Relaxed structures from a DFT study of Tc on Si's site in Si (Fd-3m)

They can include metastable forms, forms that only their symmetry keeps from distorting, and reference structures, such as a clean host or a free molecule. Many lattices were held, and may come from another functional. Learned potentials proposed many of the starting structures, and made any amorphous part.

A supercell with the defect (215 Si and 1 Tc atoms, charge +1, net moment 2 μB), relaxed in HSE06:
216
Lattice="16.3327 0 0 0 0 16.3327 0 -16.3327 0" pbc="T T T"
Si 0.682 -15.651 0.684
Si 6.125 -15.651 0.681
Si 11.567 -15.652 0.683
Si 3.404 -12.929 0.681
Si 8.847 -12.93 0.681
Si 14.29 -12.929 0.682
Si 0.682 -10.207 0.681
Si 6.125 -10.208 0.682
Si 11.569 -10.208 0.68
Si 3.403 -7.486 0.681
Si 8.847 -7.486 0.681
Si 14.29 -7.485 0.679
Si 0.681 -4.766 0.683
Si 6.125 -4.764 0.68
Si 11.567 -4.765 0.681
Si 3.404 -2.043 0.682
Si 8.847 -2.043 0.679
Si 14.29 -2.042 0.684
Si 4.765 -14.291 2.042
Si 10.207 -14.29 2.042
Si 15.651 -14.29 2.042
Si 2.042 -11.567 2.042
Si 7.486 -11.569 2.042
Si 12.929 -11.569 2.042
Si 4.763 -8.847 2.042
Si 10.207 -8.848 2.042
Si 15.652 -8.846 2.041
Si 2.042 -6.126 2.042
Si 7.485 -6.125 2.042
Si 12.93 -6.126 2.041
Si 4.764 -3.404 2.042
Si 10.207 -3.402 2.041
Si 15.652 -3.405 2.042
Si 2.043 -0.682 2.042
Si 7.487 -0.68 2.041
Si 12.928 -0.68 2.042
Si 3.403 -15.652 3.401
Si 14.29 -15.652 3.4
Si 8.847 -15.65 3.402
Si 0.681 -12.93 3.401
Si 6.125 -12.929 3.403
Si 11.567 -12.929 3.402
Si 3.404 -10.208 3.403
Si 8.846 -10.208 3.403
Si 14.289 -10.207 3.401
Si 0.683 -7.487 3.402
Si 6.125 -7.487 3.403
Si 11.568 -7.485 3.401
Si 3.403 -4.766 3.402
Si 8.847 -4.765 3.401
Si 14.291 -4.765 3.401
Si 0.681 -2.043 3.4
Si 6.125 -2.044 3.401
Si 11.568 -2.042 3.401
Si 2.045 -14.288 4.761
Si 7.486 -14.29 4.763
Si 12.93 -14.292 4.761
Si 4.765 -11.568 4.763
Si 10.207 -11.569 4.763
Si 15.657 -11.567 4.761
Si 2.042 -8.847 4.763
Si 7.485 -8.847 4.764
Si 12.929 -8.847 4.762
Si 4.763 -6.126 4.763
Si 10.207 -6.126 4.764
Si 15.648 -6.127 4.761
Si 2.041 -3.403 4.761
Si 7.486 -3.404 4.762
Si 12.925 -3.408 4.758
Si 4.766 -0.676 4.761
Si 10.206 -0.685 4.761
Si 15.653 -0.68 4.756
Si 0.68 -15.653 6.114
Si 6.126 -15.651 6.124
Si 11.563 -15.647 6.118
Si 3.404 -12.929 6.124
Si 8.846 -12.929 6.124
Si 14.285 -12.926 6.119
Si 0.682 -10.207 6.124
Si 6.125 -10.208 6.124
Si 11.567 -10.208 6.124
Si 3.404 -7.487 6.123
Si 8.846 -7.487 6.124
Si 14.29 -7.487 6.124
Si 0.686 -4.77 6.118
Si 6.125 -4.766 6.123
Si 11.568 -4.764 6.125
Si 3.407 -2.048 6.119
Si 8.846 -2.042 6.124
Si 14.29 -2.043 6.11
Si 4.767 -14.288 7.483
Si 10.205 -14.292 7.486
Si 15.672 -14.281 7.476
Si 2.045 -11.566 7.483
Si 7.485 -11.568 7.485
Si 12.932 -11.566 7.485
Si 4.765 -8.848 7.485
Si 10.207 -8.847 7.486
Si 15.651 -8.848 7.484
Si 2.041 -6.128 7.485
Si 7.486 -6.126 7.486
Si 12.925 -6.13 7.483
Si 4.767 -3.401 7.485
Si 10.203 -3.408 7.483
Si 15.629 -3.417 7.472
Si 2.052 -0.661 7.476
Si 7.485 -0.682 7.484
Si 12.916 -0.704 7.472
Si 3.414 -15.652 8.847
Si 8.843 -15.652 8.846
Si 14.248 -15.614 8.809
Si 0.68 -12.919 8.847
Si 6.126 -12.929 8.846
Si 11.563 -12.923 8.84
Si 3.404 -10.207 8.846
Si 8.845 -10.207 8.845
Si 14.29 -10.205 8.848
Si 0.681 -7.489 8.846
Si 6.125 -7.487 8.845
Si 11.567 -7.488 8.847
Si 3.41 -4.77 8.839
Si 8.845 -4.766 8.847
Si 14.289 -4.776 8.846
Si 0.719 -2.085 8.808
Si 6.127 -2.042 8.848
Si 11.556 -2.044 8.846
Si 2.052 -14.281 10.189
Si 7.484 -14.29 10.208
Si 12.916 -14.278 10.231
Si 4.765 -11.567 10.204
Si 10.205 -11.566 10.212
Si 15.653 -11.563 10.208
Si 2.043 -8.848 10.208
Si 7.487 -8.846 10.208
Si 12.928 -8.846 10.208
Si 4.767 -6.128 10.212
Si 10.208 -6.124 10.204
Si 15.651 -6.131 10.208
Si 2.055 -3.416 10.231
Si 7.486 -3.404 10.209
Si 12.924 -3.409 10.189
Si 4.77 -0.68 10.208
Si 10.201 -0.682 10.208
Tc 15.675 -0.659 10.199
Si 6.127 -15.652 11.571
Si 11.555 -15.651 11.571
Si 0.72 -15.613 11.616
Si 3.408 -12.924 11.576
Si 8.844 -12.928 11.57
Si 14.29 -12.916 11.57
Si 0.681 -10.206 11.57
Si 6.125 -10.207 11.57
Si 11.568 -10.205 11.57
Si 3.404 -7.489 11.57
Si 8.848 -7.484 11.57
Si 14.29 -7.489 11.57
Si 0.681 -4.778 11.57
Si 6.127 -4.765 11.57
Si 11.567 -4.766 11.575
Si 14.271 -2.061 11.588
Si 3.417 -2.043 11.57
Si 8.844 -2.043 11.57
Si 4.765 -14.292 12.929
Si 10.202 -14.288 12.936
Si 15.628 -14.278 12.945
Si 2.04 -11.567 12.929
Si 7.484 -11.567 12.932
Si 12.926 -11.563 12.935
Si 4.765 -8.848 12.932
Si 10.207 -8.845 12.93
Si 15.651 -8.848 12.932
Si 2.045 -6.13 12.936
Si 7.487 -6.125 12.93
Si 12.93 -6.126 12.929
Si 4.77 -3.407 12.935
Si 10.206 -3.402 12.929
Si 15.673 -3.409 12.936
Si 2.055 -0.705 12.945
Si 7.485 -0.682 12.932
Si 12.923 -0.66 12.936
Si 8.844 -15.653 14.293
Si 14.289 -15.652 14.304
Si 3.409 -15.647 14.297
Si 0.686 -12.924 14.297
Si 6.125 -12.93 14.293
Si 11.568 -12.929 14.293
Si 3.402 -10.208 14.293
Si 8.848 -10.207 14.292
Si 14.29 -10.205 14.293
Si 0.68 -7.488 14.293
Si 6.125 -7.485 14.292
Si 11.568 -7.486 14.292
Si 3.404 -4.764 14.292
Si 8.847 -4.764 14.292
Si 14.286 -4.766 14.293
Si 0.681 -2.044 14.304
Si 6.127 -2.043 14.293
Si 11.566 -2.047 14.293
Si 2.041 -14.292 15.654
Si 7.486 -14.291 15.654
Si 12.925 -14.288 15.658
Si 4.764 -11.569 15.652
Si 10.207 -11.568 15.653
Si 15.646 -11.566 15.654
Si 2.042 -8.847 15.654
Si 7.486 -8.847 15.653
Si 12.929 -8.845 15.653
Si 4.764 -6.125 15.653
Si 10.208 -6.125 15.651
Si 15.656 -6.125 15.653
Si 2.045 -3.408 15.658
Si 7.487 -3.404 15.653
Si 12.931 -3.401 15.653
Si 4.767 -0.686 15.654
Si 10.208 -0.676 15.653
Si 15.653 -0.68 15.66
